Relaxed structures from a DFT study of interstitial C near the interface of SiO2 on the polar faces of 4H-SiC

They can include metastable forms and reference structures, such as a clean host or a free molecule. Learned potentials proposed many of the starting structures, and made any amorphous part.

A periodic cell (C92H8O63Si120, charge -2, net moment 2 μB), relaxed in r2SCAN:
283
Lattice="11.0972 0 0 -0.4268 11.089 0 -0.8096 0.6209 25.9901" pbc="T T T"
C 4.905 1.649 0.65
C 4.047 4.651 0.608
C 10.808 0.156 0.749
C 9.966 3.099 0.73
C 6.117 6.883 0.717
C 3.126 7.648 0.654
C 8.24 9.051 0.698
C 7.912 1.057 0.762
C 1.859 2.421 0.754
C 6.998 3.917 0.805
C 1.009 5.386 0.829
C 9.171 6.076 0.84
C 0.145 8.32 0.817
C 5.266 9.831 0.787
C 2.272 10.59 0.753
Si 2.676 5.867 1.223
Si 3.595 2.919 1.263
Si 0.595 3.707 1.291
Si 5.709 5.152 1.343
Si 7.834 7.335 1.347
Si 4.831 8.101 1.346
Si 6.995 10.34 1.28
Si 1.422 0.707 1.372
Si 6.558 2.2 1.367
Si 8.712 4.342 1.399
Si -0.187 6.566 1.42
Si 1.852 8.842 1.351
Si 9.955 9.529 1.369
Si 3.995 11.062 1.357
Si 9.604 1.417 1.473
C 6.565 2.174 3.25
C 3.596 2.914 3.181
C 0.59 3.628 3.233
C 5.718 5.137 3.232
C 2.768 5.88 3.188
C 7.854 7.341 3.234
C 4.857 8.094 3.23
C 1.879 8.829 3.239
C 7.008 10.332 3.195
C 4.006 11.055 3.239
C 1.44 0.692 3.254
C 9.577 1.42 3.314
C 8.716 4.375 3.271
C -0.254 6.611 3.304
C 9.972 9.552 3.253
Si 2.308 4.156 3.814
Si 6.571 8.589 3.837
Si 6.144 0.448 3.86
Si 3.157 1.198 3.856
Si 0.188 1.934 3.902
Si 8.278 2.656 3.889
Si 5.285 3.41 3.856
Si 10.437 4.871 3.878
Si 7.427 5.615 3.863
Si 4.436 6.364 3.858
Si 1.475 7.086 3.857
Si 9.565 7.827 3.885
Si 3.582 9.324 3.866
Si 0.593 10.05 3.873
Si 8.705 10.781 3.887
C 2.325 4.138 5.736
C 6.576 8.581 5.739
C 6.151 0.432 5.753
C 3.166 1.184 5.76
C 0.182 1.913 5.787
C 8.281 2.647 5.77
C 5.297 3.397 5.755
C 10.429 4.864 5.767
C 7.433 5.612 5.754
C 4.45 6.361 5.756
C 1.477 7.091 5.756
C 9.565 7.829 5.774
C 3.592 9.317 5.761
C 0.603 10.046 5.77
C 8.707 10.776 5.772
Si 1.461 0.684 6.396
Si 9.565 1.412 6.383
Si 6.572 2.152 6.379
Si 3.594 2.907 6.383
Si 0.623 3.643 6.377
Si 8.719 4.376 6.369
Si 5.723 5.127 6.372
Si 2.748 5.858 6.379
Si -0.233 6.594 6.367
Si 7.852 7.343 6.367
Si 4.874 8.083 6.378
Si 1.891 8.812 6.385
Si 9.992 9.549 6.393
Si 7.001 10.294 6.39
Si 4.02 11.038 6.386
C 8.722 4.366 8.247
C -0.225 6.592 8.247
C 7.853 7.341 8.243
C 1.469 0.68 8.287
C 9.567 1.403 8.258
C 6.574 2.136 8.262
C 3.603 2.896 8.282
C 0.631 3.637 8.259
C 5.722 5.119 8.253
C 2.749 5.852 8.279
C 4.879 8.077 8.271
C 1.897 8.809 8.275
C 10 9.548 8.278
C 7.006 10.291 8.284
C 4.026 11.03 8.283
Si 6.99 3.866 8.847
Si 9.153 6.117 8.833
Si 7.867 0.927 8.917
Si 4.874 1.66 8.934
Si 1.9 2.41 8.919
Si 10.027 3.119 8.857
Si 4.025 4.618 8.914
Si 1.043 5.355 8.908
Si 6.157 6.84 8.894
Si 3.179 7.576 8.911
Si 0.188 8.312 8.897
Si 8.289 9.056 8.9
Si 5.302 9.795 8.919
Si 2.321 10.533 8.911
Si -0.673 11.275 8.906
C 10.041 3.101 10.72
C 6.987 3.851 10.699
C 9.155 6.114 10.682
C 7.876 0.926 10.829
C 1.904 2.411 10.819
C 4.033 4.613 10.814
C 1.046 5.346 10.817
C 6.163 6.832 10.79
C 3.19 7.574 10.815
C 0.192 8.3 10.784
C 8.293 9.049 10.79
C 5.308 9.788 10.824
C 2.323 10.528 10.799
C -0.671 11.276 10.794
C 4.879 1.649 10.855
Si 8.728 4.357 11.138
Si 1.467 0.679 11.404
Si 5.769 5.087 11.397
Si 2.761 5.847 11.439
Si -0.267 6.564 11.399
Si 7.886 7.299 11.394
Si 1.893 8.802 11.412
Si 10.01 9.543 11.393
Si 7.024 10.28 11.434
Si 9.589 1.431 11.462
Si 6.601 2.17 11.458
Si 3.603 2.899 11.481
Si 0.595 3.619 11.457
Si 4.9 8.061 11.459
Si 4.017 11.001 11.467
C 8.736 4.335 12.867
C 1.48 0.668 13.263
C 5.811 5.069 13.272
C 2.786 5.857 13.341
C -0.284 6.53 13.292
C 7.905 7.268 13.281
C 1.882 8.788 13.29
C 10.018 9.558 13.265
C 7.029 10.268 13.321
C 9.588 1.445 13.435
C 6.616 2.166 13.391
C 3.583 2.907 13.432
C 0.568 3.616 13.401
C 4.921 8.049 13.404
C 4.022 10.973 13.39
Si 7.629 5.442 13.846
Si 9.6 7.808 13.826
Si 6.177 0.41 13.942
Si 3.167 1.142 13.944
Si 8.356 2.865 13.929
Si 5.339 3.401 13.942
Si 10.207 4.792 13.892
Si 4.557 6.289 13.916
Si 1.417 7.061 13.886
Si 0.621 10.036 13.874
Si 8.734 10.772 13.935
Si 0.228 1.868 13.983
Si 2.262 4.18 13.991
Si 6.669 8.514 13.958
Si 3.561 9.209 14.021
C 8.727 4.403 15.19
H 1.261 7.13 15.333
O 9.553 7.931 15.465
O 0.686 10.194 15.524
O 2.971 1.024 15.583
O 5.454 3.596 15.589
O 2.087 4.446 15.609
O 4.783 6.16 15.555
O 6.993 8.544 15.598
O 3.344 8.938 15.649
O 8.738 10.496 15.574
O 5.654 11.42 15.558
O 0.433 1.642 15.657
Si 8.496 8.976 16.121
Si 1.546 0.531 16.199
H 8.713 4.444 16.276
Si 5.197 4.903 16.505
Si 2.417 5.125 17.033
Si 6.293 0.648 17.102
H 10.415 1.575 17.103
O 2.429 6.739 17.077
Si 3.094 8.224 17.095
O 7.491 1.721 17.241
O 3.901 4.626 17.442
O 6.343 5.207 17.606
O 4.958 1.328 17.711
O 8.771 8.873 17.69
O 4.554 8.146 17.782
O 6.179 10.32 17.843
O 1.229 11.466 17.799
O 10.013 1.346 17.955
O 1.434 4.486 18.149
O 2.098 9.07 18.052
Si 8.629 2.053 18.337
O 8.835 3.666 18.458
Si 5.619 9.008 18.624
O 8.986 6.372 18.674
Si 8.418 7.879 18.908
Si 1.477 10.293 18.91
O 2.995 2.453 18.993
O 6.804 7.983 19.043
Si 4.574 2.134 19.057
Si 5.967 4.961 19.204
O 5.463 3.432 19.339
Si 1.903 3.559 19.413
Si 8.8 4.95 19.448
O 0.046 10.001 19.593
O 8.086 1.406 19.723
H 5.012 5.935 19.688
O 4.892 9.55 19.95
O 0.586 2.824 20
O 7.322 5.048 20.098
O 2.502 10.611 20.146
O 9.114 8.447 20.236
O 4.927 1.143 20.273
O 9.915 4.719 20.599
Si 4.053 10.731 20.649
Si 10.076 9.634 20.747
C 2.805 4.519 20.762
O 3.074 5.658 20.949
Si 8.617 1.087 21.213
Si -0.398 3.401 21.158
O 9.13 10.857 21.206
O 9.598 2.321 21.605
O -0.197 9.053 22.011
O 0.647 6.445 22.118
O 7.312 0.925 22.175
O 4.503 10.644 22.2
O 0.63 3.814 22.339
Si -0.062 7.702 22.862
Si 0.858 5.196 23.147
Si 5.58 11.532 23.05
O 9.531 7.131 23.213
O 5.162 1.592 23.772
O 2.262 5.42 23.879
O 8.351 4.495 24.053
O 0.947 7.97 24.122
O -0.338 5.177 24.238
Si 9.287 5.867 24.245
O 9.6 2.099 24.283
O 4.091 3.736 24.261
O 4.936 6.033 24.327
O 3.826 8.222 24.288
O 6.596 8.262 24.303
O 2.256 10.118 24.315
O 8.655 10.425 24.327
O 6.117 10.675 24.293
O -0.069 11.372 24.311
O 2.604 1.597 24.363
Si 4.052 2.227 24.751
Si 3.598 5.168 24.751
Si 5.216 7.547 24.844
Si 2.316 8.571 24.799
Si 7.27 9.692 24.841
Si 9.979 0.622 24.877
Si 1.433 11.359 24.902
Si 8.613 3.182 25.018
O 7.31 2.16 25.345
O 8.565 6.73 25.399
H 1.006 3.029 25.647
H 6.205 4.54 25.7
H -0.676 8.881 25.713
H 4.42 10.453 25.684

A periodic cell (C92H8O63Si120, charge -1, net moment 1 μB), relaxed in r2SCAN:
283
Lattice="11.0972 0 0 -0.4268 11.089 0 -0.8096 0.6209 25.9901" pbc="T T T"
Si 0.58 3.721 0.502
C 4.055 4.661 0.524
C 4.917 1.643 0.647
C 1.894 2.393 0.592
C 10.826 0.145 0.739
C 9.925 3.053 0.657
C 6.145 6.876 0.709
C 3.155 7.644 0.656
C 8.261 9.045 0.702
C 2.292 10.586 0.743
C 7.915 1.033 0.766
C 7.014 3.904 0.797
C 9.209 6.055 0.783
C 0.168 8.313 0.813
C 5.284 9.828 0.784
C 1.053 5.39 1.013
Si 3.593 2.924 1.218
Si 1.432 0.722 1.345
Si 5.73 5.144 1.315
Si 2.774 5.884 1.261
Si 7.864 7.322 1.326
Si 4.866 8.102 1.344
Si 7.011 10.33 1.289
Si 6.571 2.19 1.372
Si 8.739 4.324 1.377
Si 1.877 8.846 1.353
Si 9.972 9.531 1.371
Si 4.011 11.058 1.358
Si 9.621 1.41 1.463
Si -0.218 6.6 1.462
C 3.604 2.925 3.147
C 1.457 0.71 3.231
C 5.729 5.137 3.211
C 2.791 5.885 3.195
C 7.879 7.336 3.221
C 4.879 8.097 3.228
C 1.898 8.836 3.239
C 7.026 10.331 3.2
C 4.023 11.058 3.239
C 9.594 1.427 3.304
C 6.579 2.176 3.251
C 0.62 3.658 3.294
C 8.739 4.377 3.252
C -0.238 6.619 3.318
C 9.991 9.557 3.254
Si 3.168 1.21 3.84
Si 5.292 3.411 3.841
Si 2.3 4.149 3.801
Si 7.448 5.61 3.848
Si 6.595 8.59 3.833
Si 6.159 0.451 3.86
Si 0.213 1.978 3.874
Si 8.297 2.662 3.881
Si 10.472 4.853 3.867
Si 4.463 6.369 3.859
Si 1.493 7.096 3.863
Si 9.578 7.836 3.893
Si 3.601 9.331 3.866
Si 0.611 10.069 3.865
Si 8.725 10.793 3.884
C 5.308 3.403 5.747
C 2.353 4.15 5.743
C 7.444 5.617 5.747
C 6.591 8.586 5.738
C 6.164 0.437 5.756
C 3.178 1.197 5.753
C 0.195 1.914 5.783
C 8.296 2.655 5.768
C 10.433 4.881 5.775
C 4.466 6.37 5.756
C 1.492 7.097 5.761
C 9.578 7.839 5.779
C 3.606 9.325 5.765
C 0.619 10.056 5.768
C 8.721 10.784 5.772
Si 1.472 0.697 6.392
Si 9.584 1.421 6.377
Si 6.585 2.16 6.372
Si 3.606 2.919 6.384
Si 0.638 3.652 6.356
Si 8.733 4.385 6.37
Si 5.734 5.131 6.366
Si 2.765 5.861 6.384
Si -0.223 6.599 6.37
Si 7.864 7.348 6.364
Si 4.887 8.091 6.378
Si 1.903 8.821 6.387
Si 10.007 9.56 6.393
Si 7.015 10.3 6.389
Si 4.03 11.05 6.386
C 7.862 7.349 8.245
C 1.479 0.69 8.293
C 9.577 1.411 8.259
C 6.582 2.145 8.262
C 3.614 2.902 8.292
C 0.644 3.646 8.256
C 8.73 4.374 8.256
C 5.729 5.127 8.254
C 2.76 5.862 8.29
C -0.213 6.602 8.254
C 4.888 8.085 8.276
C 1.906 8.818 8.284
C 10.012 9.557 8.284
C 7.015 10.298 8.287
C 4.033 11.04 8.29
Si 10.043 3.125 8.85
Si 6.995 3.873 8.843
Si 9.163 6.129 8.83
Si 7.876 0.936 8.914
Si 4.883 1.67 8.939
Si 1.908 2.42 8.923
Si 4.033 4.625 8.921
Si 1.052 5.362 8.91
Si 6.165 6.848 8.893
Si 3.188 7.584 8.919
Si 0.198 8.319 8.902
Si 8.298 9.063 8.901
Si 5.309 9.804 8.923
Si 2.329 10.543 8.916
Si -0.663 11.287 8.908
C 10.054 3.107 10.719
C 6.986 3.859 10.698
C 9.163 6.13 10.684
C 7.88 0.934 10.831
C 1.909 2.421 10.838
C 4.039 4.62 10.835
C 1.053 5.354 10.828
C 6.167 6.841 10.794
C 3.194 7.58 10.831
C 0.195 8.309 10.798
C 8.298 9.056 10.8
C 5.311 9.797 10.832
C 2.327 10.537 10.81
C -0.666 11.287 10.806
C 4.882 1.662 10.875
Si 8.735 4.364 11.111
Si 1.473 0.688 11.418
Si 5.772 5.102 11.398
Si -0.256 6.572 11.402
Si 7.884 7.31 11.393
Si 1.898 8.811 11.425
Si 10.015 9.555 11.401
Si 7.025 10.289 11.441
Si 9.589 1.437 11.459
Si 6.608 2.173 11.457
Si 3.602 2.91 11.506
Si 0.606 3.632 11.464
Si 2.766 5.855 11.463
Si 4.903 8.072 11.469
Si 4.02 11.009 11.482
C 8.742 4.343 12.837
C 1.478 0.683 13.28
C 5.818 5.084 13.281
C -0.282 6.54 13.307
C 7.904 7.276 13.293
C 1.881 8.801 13.303
C 10.018 9.565 13.275
C 7.028 10.28 13.33
C 9.586 1.458 13.447
C 6.622 2.178 13.396
C 0.568 3.631 13.428
C 2.787 5.864 13.376
C 4.923 8.06 13.417
C 4.018 10.984 13.406
C 3.585 2.923 13.476
Si 7.639 5.444 13.809
Si 8.358 2.885 13.896
Si 10.197 4.8 13.864
Si 4.56 6.304 13.936
Si 1.422 7.078 13.909
Si 9.6 7.82 13.855
Si 0.619 10.048 13.894
Si 8.732 10.781 13.942
Si 6.173 0.421 13.956
Si 3.164 1.148 13.98
Si 0.228 1.877 14.013
Si 5.35 3.414 13.972
Si 6.666 8.53 13.972
Si 3.559 9.219 14.044
Si 2.253 4.198 14.056
C 8.72 4.417 15.161
H 1.256 7.151 15.355
O 9.546 7.947 15.489
O 0.67 10.202 15.542
O 2.957 1.017 15.616
O 5.515 3.622 15.607
O 4.812 6.169 15.567
O 6.996 8.561 15.608
O 8.736 10.518 15.578
O 5.64 11.456 15.57
O 0.431 1.649 15.678
O 2.014 4.468 15.678
O 3.333 8.937 15.663
Si 8.493 9.005 16.144
Si 1.531 0.527 16.244
H 8.699 4.458 16.247
Si 5.205 4.916 16.53
Si 6.271 0.681 17.121
H 10.42 1.669 17.131
Si 2.418 5.124 17.114
O 2.446 6.737 17.094
Si 3.081 8.232 17.121
O 7.483 1.741 17.244
O 3.905 4.581 17.428
O 4.94 1.371 17.735
O 6.305 5.264 17.659
O 8.772 8.937 17.712
O 4.549 8.16 17.789
O 1.193 11.461 17.845
O 6.149 10.349 17.852
O 10.01 1.44 17.978
O 2.085 9.091 18.06
O 1.535 4.545 18.339
Si 8.604 2.107 18.35
O 8.755 3.728 18.456
Si 5.609 9.028 18.63
O 8.967 6.433 18.656
Si 8.417 7.938 18.929
O 6.802 8.017 19.044
Si 1.465 10.283 18.963
Si 4.593 2.148 19.112
O 3.018 2.488 19.138
Si 5.922 4.987 19.253
O 5.505 3.433 19.376
Si 8.748 5.021 19.435
Si 1.937 3.58 19.595
O 8.079 1.445 19.733
O 0.067 10.003 19.72
H 4.889 5.884 19.76
O 4.888 9.538 19.968
O 0.561 2.879 20.094
O 7.285 5.148 20.119
O 2.517 10.63 20.166
O 4.974 1.13 20.297
O 9.092 8.493 20.274
O 1.426 7.21 20.433
O 9.885 4.804 20.56
Si 4.065 10.726 20.666
Si 10.057 9.658 20.846
O 2.575 4.392 20.874
Si 8.61 1.14 21.227
Si -0.47 3.499 21.192
O 9.147 10.933 21.235
C 1.124 6.737 21.523
O 9.528 2.419 21.632
Si 1.754 5.051 22.124
O 7.31 0.929 22.18
O -0.388 9.075 22.216
O 4.509 10.616 22.218
O 0.472 4.064 22.392
Si 0.079 7.642 22.804
O 9.919 6.656 23.148
Si 5.599 11.502 23.051
O 2.527 5.428 23.498
O 5.191 1.562 23.774
O 8.377 4.4 23.975
O 1.083 7.788 24.09
O 2.661 1.533 24.332
O 9.541 2.008 24.252
O 4.134 3.697 24.26
Si 9.439 5.637 24.324
O 5.053 6.005 24.308
O 3.884 8.181 24.289
O 6.668 8.229 24.31
O 2.231 10.047 24.299
O 8.7 10.36 24.332
O 6.147 10.636 24.283
O -0.043 11.374 24.305
Si 3.674 5.169 24.636
Si 4.089 2.189 24.755
Si 5.285 7.522 24.839
Si 2.373 8.517 24.794
Si 7.303 9.67 24.845
O -0.359 4.833 24.865
Si 1.457 11.32 24.89
Si 9.57 11.664 24.868
Si 8.543 3.092 24.963
O 7.245 2.101 25.333
O 8.68 6.683 25.334
H 1.249 2.8 25.515
H 6.223 4.515 25.693
H -0.664 8.87 25.709
H 4.448 10.45 25.68

A periodic cell (C92H8O63Si120, charge +2), relaxed in HSE06:
283
Lattice="11.0972 0 0 -0.4268 11.089 0 -0.8096 0.6209 25.9901" pbc="T T T"
C 4.865 1.691 0.539
C 4.005 4.643 0.492
C 3.113 7.62 0.632
C 7.913 1.054 0.714
C 1.83 2.382 0.747
C 0.923 5.303 0.725
C 6.11 6.857 0.683
C 8.211 9.042 0.685
C 2.265 10.561 0.74
C 10.794 0.112 0.757
C 9.969 3.058 0.775
C 6.991 3.903 0.761
C 9.139 6.075 0.779
C 0.132 8.294 0.799
C 5.255 9.825 0.762
Si 3.558 2.904 1.231
Si 2.691 5.86 1.201
Si 6.551 2.19 1.318
Si 5.703 5.134 1.304
Si 7.813 7.33 1.34
Si 4.835 8.093 1.335
Si 6.983 10.336 1.281
Si 3.984 11.058 1.322
Si 1.403 0.662 1.38
Si 0.556 3.58 1.393
Si 8.696 4.328 1.389
Si -0.275 6.589 1.437
Si 1.84 8.824 1.356
Si 9.925 9.503 1.381
Si 9.58 1.37 1.499
C 3.582 2.904 3.14
C 2.714 5.845 3.122
C 1.428 0.67 3.248
C 6.547 2.155 3.201
C 5.687 5.116 3.184
C 7.838 7.322 3.215
C 4.841 8.076 3.203
C 1.867 8.81 3.225
C 6.994 10.318 3.183
C 3.997 11.055 3.2
C 9.562 1.392 3.323
C 0.581 3.612 3.256
C 8.699 4.362 3.25
C -0.261 6.575 3.28
C 9.958 9.524 3.252
Si 3.146 1.183 3.848
Si 5.272 3.389 3.836
Si 2.303 4.127 3.824
Si 4.413 6.347 3.827
Si 6.558 8.576 3.833
Si 6.133 0.436 3.851
Si 0.172 1.897 3.922
Si 8.258 2.636 3.881
Si 10.408 4.847 3.895
Si 7.404 5.599 3.852
Si 1.458 7.077 3.855
Si 9.544 7.807 3.889
Si 3.572 9.318 3.853
Si 0.579 10.03 3.882
Si 8.688 10.755 3.9
C 6.141 0.421 5.737
C 3.158 1.176 5.744
C 5.285 3.382 5.728
C 2.318 4.126 5.724
C 7.415 5.598 5.734
C 4.427 6.346 5.719
C 1.468 7.075 5.739
C 6.564 8.567 5.724
C 3.583 9.311 5.742
C 0.174 1.899 5.787
C 8.266 2.633 5.755
C 10.417 4.85 5.763
C 9.558 7.808 5.762
C 0.595 10.031 5.766
C 8.697 10.757 5.771
Si 1.457 0.67 6.403
Si 9.552 1.397 6.384
Si 6.558 2.139 6.374
Si 3.588 2.894 6.386
Si 0.616 3.629 6.382
Si 8.702 4.362 6.37
Si 5.704 5.113 6.358
Si 2.738 5.845 6.383
Si -0.241 6.579 6.372
Si 7.839 7.329 6.361
Si 4.86 8.071 6.368
Si 1.884 8.802 6.387
Si 9.985 9.533 6.399
Si 6.988 10.28 6.392
Si 4.012 11.03 6.387
C 8.716 4.357 8.243
C 5.71 5.112 8.236
C -0.225 6.582 8.242
C 7.846 7.333 8.23
C 1.466 0.672 8.288
C 9.562 1.393 8.251
C 6.564 2.127 8.252
C 3.598 2.886 8.28
C 0.632 3.629 8.254
C 2.744 5.842 8.275
C 4.87 8.066 8.258
C 1.895 8.798 8.274
C 9.997 9.537 8.276
C 6.997 10.281 8.278
C 4.019 11.023 8.279
Si 6.978 3.859 8.833
Si 9.149 6.116 8.822
Si 7.861 0.919 8.912
Si 4.868 1.653 8.94
Si 1.897 2.402 8.929
Si 10.029 3.106 8.85
Si 4.02 4.609 8.919
Si 1.041 5.346 8.915
Si 6.149 6.832 8.886
Si 3.175 7.565 8.919
Si 0.186 8.302 8.9
Si 8.283 9.047 8.898
Si 5.294 9.785 8.92
Si 2.319 10.524 8.918
Si -0.677 11.268 8.907
C 10.053 3.093 10.71
C 6.98 3.847 10.681
C 9.16 6.12 10.668
C 7.875 0.922 10.819
C 1.904 2.409 10.835
C 4.033 4.607 10.825
C 1.051 5.34 10.825
C 6.16 6.829 10.78
C 3.189 7.563 10.825
C 0.192 8.294 10.788
C 8.293 9.043 10.788
C 5.305 9.782 10.823
C 2.324 10.522 10.807
C -0.671 11.274 10.796
C 4.874 1.65 10.868
Si 8.731 4.353 11.09
Si 1.469 0.674 11.414
Si 6.603 2.163 11.446
Si 5.768 5.092 11.387
Si -0.258 6.559 11.397
Si 7.879 7.298 11.382
Si 1.895 8.795 11.423
Si 10.012 9.541 11.391
Si 7.02 10.276 11.432
Si 9.585 1.425 11.452
Si 3.598 2.901 11.508
Si 0.605 3.621 11.471
Si 2.763 5.838 11.469
Si 4.899 8.058 11.465
Si 4.021 10.997 11.483
C 8.747 4.335 12.813
C 1.482 0.675 13.275
C 5.824 5.077 13.267
C -0.276 6.527 13.297
C 7.906 7.265 13.276
C 1.886 8.789 13.302
C 10.023 9.554 13.261
C 7.032 10.272 13.317
C 9.588 1.45 13.43
C 6.628 2.173 13.377
C 0.575 3.627 13.442
C 2.793 5.851 13.388
C 4.927 8.051 13.411
C 4.032 10.977 13.415
C 3.59 2.92 13.478
Si 10.197 4.791 13.849
Si 7.644 5.434 13.785
Si 9.604 7.807 13.834
Si 8.362 2.879 13.87
Si 4.572 6.294 13.935
Si 1.426 7.066 13.908
Si 0.625 10.038 13.884
Si 8.738 10.771 13.923
Si 6.193 0.422 13.954
Si 3.172 1.144 13.966
Si 0.227 1.868 14.005
Si 5.362 3.41 13.96
Si 6.675 8.522 13.957
Si 3.565 9.21 14.038
Si 2.26 4.192 14.089
C 8.72 4.406 15.129
H 1.269 7.128 15.36
O 9.556 7.929 15.466
O 0.686 10.197 15.534
O 6.166 0.409 15.579
O 2.968 1.022 15.601
O 5.557 3.624 15.592
O 4.851 6.163 15.568
O 7.01 8.557 15.592
O 8.752 10.506 15.559
O 0.426 1.636 15.673
O 2.051 4.463 15.741
O 3.344 8.933 15.667
Si 8.511 8.992 16.108
Si 1.543 0.53 16.207
H 8.702 4.449 16.214
Si 5.275 4.915 16.519
Si 6.347 0.74 17.124
O 2.501 6.744 17.143
Si 3.11 8.252 17.125
H 10.462 1.623 17.17
Si 2.504 5.13 17.156
O 7.568 1.79 17.312
O 3.991 4.585 17.449
O 5.017 1.475 17.698
O 6.391 5.25 17.651
O 8.802 8.922 17.68
O 4.558 8.239 17.837
O 1.238 11.485 17.82
O 6.162 10.419 17.909
O 10.09 1.47 18.051
O 2.088 9.075 18.096
Si 8.696 2.168 18.399
O 1.717 4.634 18.52
O 8.935 3.781 18.553
Si 5.646 9.077 18.663
O 9.096 6.491 18.802
Si 8.446 7.979 18.924
Si 1.53 10.338 18.934
O 6.836 8.039 19.04
Si 4.7 2.197 19.098
O 3.115 2.501 19.23
Si 6.037 5.018 19.249
O 5.573 3.486 19.436
Si 8.882 5.059 19.541
Si 2.068 3.593 19.714
O 8.148 1.567 19.804
H 5.026 5.942 19.76
O 0.152 10.046 19.753
O 4.972 9.546 20.056
O 2.598 10.669 20.136
O 5.104 1.142 20.239
O 0.687 2.943 20.25
O 7.388 5.156 20.153
O 9.092 8.63 20.253
O 1.615 6.983 20.378
O 10.031 4.867 20.714
Si 4.141 10.78 20.656
Si 10.05 9.793 20.789
O 2.719 4.275 21.127
Si 8.645 1.257 21.289
Si -0.356 3.535 21.337
C 1.02 7.117 21.305
O 9.188 11.046 21.283
O 9.604 2.494 21.739
O -0.374 9.134 22.153
O 4.5 10.796 22.243
O 7.341 1.076 22.251
O 0.643 3.936 22.632
Si 2.209 4.34 22.646
Si -0.003 7.798 22.892
Si 6.015 0.592 23.069
O 9.963 6.717 23.16
O 2.465 5.738 23.438
O 5.155 1.82 23.738
O 3.393 3.721 23.91
O 1.117 7.899 23.989
O 8.83 4.433 24.082
O 2.536 1.477 24.268
O 9.742 2.022 24.32
O 5.031 5.902 24.317
O 3.846 8.05 24.263
O 6.557 8.312 24.256
O 2.329 10.064 24.326
O 8.61 10.396 24.315
O 6.072 10.777 24.312
O -0.082 11.161 24.336
Si 9.547 5.84 24.496
Si 3.545 5.305 24.635
Si 3.906 2.224 24.655
Si 5.279 7.476 24.823
Si 2.404 8.536 24.8
Si 7.2 9.738 24.831
Si 1.414 11.25 24.903
Si 9.564 11.611 24.896
Si 8.771 3.103 25.054
O 7.415 2.136 25.323
O -0.127 5.709 25.287
O 8.492 6.749 25.32
H 0.919 3.003 25.645
H 6.232 4.525 25.659
H -0.708 8.883 25.696
H 4.436 10.446 25.66
